Relaxed structures: Im-3m Li(111) on P63/mmc Sm(0001)

7 cells of Li(111) on 13 of Sm(0001), with [3-1-2] along [7-5-20]; the film is strained by +0.7% and +0.7% in the plane and −0.2% along its normal. The learned potential PET-MAD placed the film on the substrate, for up to three pairs of terminations. DFT then relaxed up to 6 Å on each side of the interface, with the rest of the substrate held and the rest of the film rigid, and the same atoms of each slab alone.

The interface (Li84Sm52), relaxed in r2SCAN+rVV10:
136
Lattice="-3.6313 12.5793 0 -9.0784 -9.4345 0 0 0 34.56" pbc="T T F"
Sm -9.077 -7.346 6.541
Sm -7.261 -4.201 6.541
Sm -9.077 -1.056 6.541
Sm -5.445 -1.056 6.541
Sm -1.814 -1.056 6.541
Sm -10.892 2.089 6.541
Sm -7.261 2.089 6.541
Sm -3.63 2.089 6.541
Sm -9.077 5.233 6.541
Sm -5.445 5.234 6.541
Sm -1.814 5.233 6.541
Sm -7.261 8.378 6.541
Sm -3.63 8.378 6.541
Sm -7.257 -6.288 9.326
Sm -9.073 -3.144 9.326
Sm -5.442 -3.144 9.326
Sm -10.889 0.001 9.326
Sm -7.257 0.001 9.326
Sm -3.626 0.001 9.326
Sm -12.704 3.146 9.326
Sm -9.073 3.146 9.326
Sm -5.442 3.146 9.326
Sm -1.81 3.146 9.326
Sm -7.257 6.291 9.326
Sm -3.626 6.291 9.326
Sm -5.442 9.436 9.326
Sm -10.9 -2.075 12.118
Sm -9.104 -5.268 12.228
Sm -9.032 1.063 12.231
Sm -5.471 7.397 12.243
Sm -5.461 -5.217 12.269
Sm -7.229 -2.079 12.257
Sm -10.901 4.189 12.27
Sm -7.251 4.217 12.262
Sm -3.639 4.18 12.253
Sm -3.663 10.517 12.275
Sm -3.623 -2.078 12.4
Sm -5.438 1.046 12.372
Sm -1.833 1.058 12.384
Sm -9.157 -3.14 14.866
Sm -10.837 -0.032 14.885
Sm -3.601 6.343 14.883
Sm -7.316 -6.266 15.042
Sm -9.06 3.121 15.045
Sm -7.245 6.32 15.048
Sm -5.465 3.241 15.124
Sm -5.551 -3.212 15.162
Sm -7.361 -0.079 15.2
Sm -12.613 3.133 15.166
Sm -1.842 3.284 15.201
Sm -5.316 9.388 15.259
Sm -3.652 0.017 15.394
Li -8.12 -3.34 17.641
Li -11.343 1.023 17.645
Li -9.159 5.257 17.617
Li -4.588 5.582 17.631
Li -3.736 -2.633 17.695
Li -11.027 -2.065 17.671
Li -6.044 1.437 17.703
Li -1.348 1.367 17.689
Li -8.306 -6.154 18.118
Li -6.151 -1.387 18.138
Li -8.795 2.258 18.127
Li -3.731 2.905 18.117
Li -6.877 7.155 18.143
Li -4.897 11.235 18.172
Li -1.638 4.716 18.643
Li -8.824 -0.515 18.668
Li -4.393 8.462 18.743
Li -5.835 -4.494 18.872
Li -11.437 3.646 18.864
Li -6.66 4.103 18.893
Li -3.728 0.067 19.12
Li -6.53 1.098 20.349
Li -1.401 1.894 20.341
Li -4.201 5.652 20.341
Li -8.406 -3.22 20.355
Li -3.293 -2.889 20.354
Li -11.287 0.776 20.358
Li -9.179 5.31 20.359
Li -11.008 -2.061 20.877
Li -8.094 -6.026 21.046
Li -5.958 -1.717 21.014
Li -1.107 -1.011 21.03
Li -9.006 2.464 21.045
Li -4.153 2.799 21.001
Li -6.774 6.848 21.041
Li -5.742 -4.48 22.03
Li -8.675 -0.441 21.974
Li -11.522 3.702 22.03
Li -6.633 4.045 22.034
Li -1.689 4.54 21.97
Li -4.484 8.59 21.995
Li -3.739 0.025 22.113
Li -8.406 -3.256 23.21
Li -3.477 -2.807 23.21
Li -11.259 0.788 23.21
Li -6.331 1.237 23.21
Li -1.402 1.686 23.21
Li -9.184 5.28 23.21
Li -4.256 5.729 23.21
Li -8.146 -6.095 24.08
Li -11 -2.052 24.08
Li -6.071 -1.603 24.08
Li -1.143 -1.153 24.08
Li -8.925 2.441 24.08
Li -3.996 2.89 24.08
Li -6.85 6.933 24.08
Li -5.815 -4.445 25.207
Li -8.668 -0.402 25.207
Li -3.74 0.048 25.207
Li -11.521 3.642 25.207
Li -6.593 4.091 25.207
Li -1.665 4.54 25.207
Li -4.518 8.584 25.207
Li -8.409 -3.248 26.239
Li -3.481 -2.799 26.239
Li -11.262 0.795 26.239
Li -6.334 1.244 26.239
Li -1.406 1.694 26.239
Li -9.187 5.288 26.239
Li -4.259 5.737 26.239
Li -8.155 -6.089 26.893
Li -11.008 -2.045 26.893
Li -6.08 -1.596 26.893
Li -1.152 -1.147 26.893
Li -8.933 2.447 26.893
Li -4.005 2.896 26.893
Li -6.858 6.94 26.893
Li -5.821 -4.441 28.211
Li -8.675 -0.398 28.211
Li -3.746 0.051 28.211
Li -11.528 3.645 28.211
Li -6.599 4.095 28.211
Li -1.671 4.544 28.211
Li -4.524 8.587 28.211

The strained slab of Im-3m Li(111) alone (Li84), relaxed in r2SCAN+rVV10:
84
Lattice="-3.6313 12.5793 0 -9.0784 -9.4345 0 0 0 25.6" pbc="T T F"
Li -8.403 -3.262 7.277
Li -3.495 -2.758 7.292
Li -11.201 0.822 7.296
Li -6.32 1.253 7.278
Li -1.397 1.711 7.29
Li -9.15 5.279 7.287
Li -4.249 5.676 7.288
Li -10.998 -2.063 8.538
Li -1.116 -1.136 8.544
Li -6.818 6.951 8.543
Li -8.122 -6.101 8.558
Li -6.086 -1.584 8.556
Li -8.87 2.45 8.567
Li -3.989 2.867 8.578
Li -5.793 -4.435 9.208
Li -8.67 -0.408 9.216
Li -3.726 0.026 9.228
Li -11.482 3.635 9.234
Li -6.557 4.105 9.242
Li -1.651 4.522 9.221
Li -4.493 8.59 9.216
Li -8.4 -3.261 10.296
Li -3.458 -2.807 10.301
Li -11.241 0.791 10.307
Li -6.326 1.234 10.31
Li -1.391 1.684 10.316
Li -9.159 5.301 10.307
Li -4.225 5.741 10.311
Li -8.136 -6.112 11.373
Li -10.979 -2.051 11.367
Li -6.059 -1.634 11.37
Li -8.926 2.437 11.374
Li -3.994 2.891 11.382
Li -6.827 6.924 11.366
Li -4.75 11.397 11.364
Li -5.807 -4.473 12.252
Li -8.646 -0.417 12.254
Li -3.731 0.036 12.256
Li -11.518 3.632 12.268
Li -6.59 4.076 12.264
Li -1.65 4.524 12.255
Li -4.502 8.563 12.261
Li -8.401 -3.27 13.322
Li -3.472 -2.821 13.322
Li -11.254 0.774 13.322
Li -6.326 1.223 13.322
Li -1.397 1.672 13.322
Li -9.179 5.266 13.322
Li -4.251 5.715 13.322
Li -8.141 -6.109 14.192
Li -10.995 -2.066 14.192
Li -6.066 -1.617 14.192
Li -1.138 -1.167 14.192
Li -8.92 2.427 14.192
Li -3.991 2.876 14.192
Li -6.845 6.919 14.192
Li -5.81 -4.459 15.319
Li -8.663 -0.416 15.319
Li -3.735 0.034 15.319
Li -11.516 3.628 15.319
Li -6.588 4.077 15.319
Li -1.66 4.526 15.319
Li -4.513 8.57 15.319
Li -8.404 -3.262 16.351
Li -3.476 -2.813 16.351
Li -11.258 0.781 16.351
Li -6.329 1.23 16.351
Li -1.401 1.68 16.351
Li -9.182 5.274 16.351
Li -4.254 5.723 16.351
Li -8.15 -6.103 17.005
Li -11.003 -2.059 17.005
Li -6.075 -1.61 17.005
Li -1.147 -1.161 17.005
Li -8.928 2.433 17.005
Li -4 2.882 17.005
Li -6.853 6.926 17.005
Li -5.816 -4.455 18.323
Li -8.67 -0.412 18.323
Li -3.741 0.037 18.323
Li -11.523 3.631 18.323
Li -6.594 4.081 18.323
Li -1.666 4.53 18.323
Li -4.519 8.573 18.323
